Relaxed point defects in Sb2Te2Se (R-3m)

Each is one defect in a periodic cell, named by the atoms that it adds and removes. Nearby atoms may have rearranged, and its site needn't be the most stable one. Unless it was free, the lattice is the bulk crystal's, which may come from another functional.

One Se vacancy (Sb24Se11Te24), relaxed in r2SCAN+rVV10:
59
Lattice="12.5978 0 0 2.0996 8.4856 10.1665 -18.8967 -6.0611 10.1665" pbc="T T T"
Te 2.086 1.225 3.527
Te 6.304 1.21 3.494
Te 10.513 1.206 3.491
Te -6.284 -3.628 6.613
Te -10.47 -3.656 6.693
Te -2.132 -3.67 6.723
Te -4.191 -0.01 6.656
Te 0.006 -0.003 6.669
Te 4.195 0.015 6.67
Te 6.293 3.641 6.66
Te 10.504 3.636 6.656
Te 2.097 3.698 6.718
Sb -12.614 -4.858 8.415
Sb -8.316 -4.862 8.359
Sb -6.289 -1.215 8.383
Sb -2.094 -1.217 8.396
Sb 2.114 -1.21 8.396
Sb -4.192 2.425 8.372
Sb 0 2.427 8.398
Sb 4.207 2.436 8.401
Sb 2.101 6.147 8.427
Sb 6.297 6.067 8.401
Sb 10.508 6.063 8.386
Sb -4.3 -4.903 8.454
Se -14.732 -6.045 10.151
Se -12.602 -2.423 10.179
Se -8.386 -2.436 10.15
Se -4.201 -2.423 10.163
Se -6.296 1.206 10.16
Se -2.1 1.212 10.167
Se 2.097 1.219 10.173
Se 0.001 4.848 10.17
Se 8.402 4.848 10.154
Se 4.187 4.86 10.183
Se 10.533 8.469 10.182
Sb -6.3 -3.723 11.906
Sb -14.707 -3.639 11.947
Sb -10.497 -3.642 11.932
Sb -8.406 -0.011 11.932
Sb -4.199 -0.003 11.935
Sb -6.313 3.634 11.937
Sb -2.105 3.642 11.937
Sb 0.101 7.328 11.879
Sb 8.415 7.282 11.918
Sb -0.008 -0.001 11.961
Sb 2.089 3.639 11.95
Sb 4.117 7.287 11.974
Te -6.296 -1.273 13.615
Te -2.067 6.095 13.61
Te 6.27 6.081 13.64
Te -14.703 -1.211 13.677
Te -10.493 -1.217 13.673
Te -8.394 2.41 13.663
Te -4.206 2.427 13.664
Te -0.009 2.435 13.677
Te 2.085 6.052 13.72
Te -14.712 1.219 16.842
Te -10.504 1.214 16.839
Te -6.285 1.2 16.806
